Relaxed crystal structures

Li2Fe2MoO5 (Cm), relaxed in r2SCAN+U:
{"group": "Cm", "cell": {"a": 5.172, "b": 3.067, "c": 12.43, "beta": 97.68}, "sites": [["Li", "2a", 0, 0, 0], ["Li", "2a", 0.1959, 0, 0.5905], ["Fe", "2a", 0.3933, 0, 0.1867], ["Fe", "2a", 0.795, 0, 0.4017], ["Mo", "2a", 0.6006, 0, 0.7953], ["O", "2a", 0.0884, 0, 0.2968], ["O", "2a", 0.2923, 0, 0.8953], ["O", "2a", 0.4977, 0, 0.4849], ["O", "2a", 0.712, 0, 0.1061], ["O", "2a", 0.9089, 0, 0.6952]]}

Li2Fe2MoO5 (P21), relaxed in r2SCAN+U:
{"group": "P2_1", "cell": {"a": 5.299, "b": 2.996, "c": 12.464, "beta": 98.56}, "sites": [["Li", "2a", 0.1476, -0.0004, 0.205], ["Li", "2a", 0.3438, 1, 0.7954], ["Fe", "2a", 0.0463, 0.4983, 0.3961], ["Fe", "2a", 0.4494, 0.5051, 0.6103], ["Mo", "2a", 0.2499, 0.4959, 0], ["O", "2a", 0.0429, 0.9954, 0.8994], ["O", "2a", 0.1578, 0.4753, 0.6896], ["O", "2a", 0.2717, 0.0247, 0.4987], ["O", "2a", 0.3679, 0.5048, 0.3104], ["O", "2a", 0.4562, 0.9963, 0.0994]]}

Na2Fe2MoO5 (P21), relaxed in r2SCAN+U:
{"group": "P2_1", "cell": {"a": 5.349, "b": 3.13, "c": 13.318, "beta": 98.01}, "sites": [["Na", "2a", 0.1479, 0, 0.2085], ["Na", "2a", 0.3461, 0.9927, 0.7936], ["Fe", "2a", 0.0501, 0.5069, 0.4041], ["Fe", "2a", 0.4511, 0.4906, 0.6007], ["Mo", "2a", 0.2499, 0.4961, 0.0001], ["O", "2a", 0.0565, 0.9964, 0.9103], ["O", "2a", 0.1525, 0.4873, 0.671], ["O", "2a", 0.2736, 0.0383, 0.4983], ["O", "2a", 0.3714, 0.4986, 0.3254], ["O", "2a", 0.4426, 0.9959, 0.0893]]}

Li2Fe2MoO5 (P1), relaxed in r2SCAN+U:
{"group": "P1", "cell": {"a": 5.2, "b": 5.248, "c": 7.953, "alpha": 70.99, "beta": 71.54, "gamma": 81.08}, "sites": [["Li", "1a", 0, 0, 0], ["Li", "1a", 0.0007, 0.1978, 0.6165], ["Li", "1a", 0.0013, 0.7706, 0.423], ["Li", "1a", 0.0092, 0.5928, 0.7985], ["Fe", "1a", 0.4939, 0.4926, 0.5057], ["Fe", "1a", 0.4998, 0.7013, 0.1172], ["Fe", "1a", 0.5008, 0.0837, 0.312], ["Fe", "1a", 0.5198, 0.2878, 0.9006], ["Mo", "1a", 0.0067, 0.389, 0.2082], ["Mo", "1a", 0.5036, 0.8903, 0.7107], ["O", "1a", 0.2519, 0.4376, 0.3665], ["O", "1a", 0.261, 0.6247, 0.955], ["O", "1a", 0.2628, 0.0512, 0.14], ["O", "1a", 0.2718, 0.8271, 0.5513], ["O", "1a", 0.2755, 0.2483, 0.7522], ["O", "1a", 0.7339, 0.3439, 0.0653], ["O", "1a", 0.735, 0.5371, 0.6663], ["O", "1a", 0.7434, 0.9572, 0.8621], ["O", "1a", 0.7485, 0.1573, 0.4656], ["O", "1a", 0.7553, 0.7216, 0.2759]]}

Li2Fe2MoO5 (C2/m), relaxed in r2SCAN+U:
{"group": "C2/m", "cell": {"a": 5.177, "b": 15.27, "c": 5.209, "beta": 110.14}, "sites": [["Mo", "2a", 0, 0, 0], ["Mo", "2d", 0, 0.5, 0.5], ["Fe", "4g", 0, 0.2022, 0], ["Fe", "4g", 0, 0.3946, 0], ["Li", "4h", 0, 0.2935, 0.5], ["Li", "4h", 0, 0.1143, 0.5], ["O", "4i", 0.7377, 0, 0.238], ["O", "8j", 0.7523, 0.2049, 0.2289], ["O", "8j", 0.7376, 0.398, 0.2527]]}

Li2Fe2MoO5 (P-1), relaxed in r2SCAN+U:
{"group": "P-1", "cell": {"a": 5.211, "b": 5.199, "c": 8.035, "alpha": 83.19, "beta": 71.06, "gamma": 69.86}, "sites": [["Li", "2i", 0.1063, 0.5045, 0.775], ["Li", "2i", 0.2919, 0.4963, 0.411], ["Fe", "2i", 0.1997, 0.9996, 0.593], ["Fe", "2i", 0.4006, 1.0007, 0.2105], ["Mo", "1a", 0, 0, 0], ["Mo", "1e", 0.5, 0.5, 0], ["O", "2i", 0.0344, 0.2333, 0.4123], ["O", "2i", 0.1396, 0.7488, 0.2043], ["O", "2i", 0.2552, 0.2405, 0.0109], ["O", "2i", 0.3374, 0.7442, 0.7952], ["O", "2i", 0.4489, 0.2228, 0.5958]]}

Li2Fe2MoO5 (P-1), relaxed in r2SCAN+U:
{"group": "P-1", "cell": {"a": 5.206, "b": 6.001, "c": 6.785, "alpha": 77.35, "beta": 97.5, "gamma": 73.71}, "sites": [["Mo", "1a", 0, 0, 0], ["Mo", "1c", 0, 0.5, 0], ["Fe", "2i", 0.2074, 0.5981, 0.4191], ["Fe", "2i", 0.6021, 0.7987, 0.2088], ["Li", "2i", 0.5926, 0.2808, 0.2178], ["Li", "2i", 0.2073, 0.0879, 0.4121], ["O", "2i", 0.9097, 0.9297, 0.2998], ["O", "2i", 0.3032, 0.152, 0.0995], ["O", "2i", 0.7014, 0.3505, 0.8828], ["O", "2i", 0.4949, 0.7324, 0.5032], ["O", "2i", 0.0791, 0.5531, 0.6907]]}
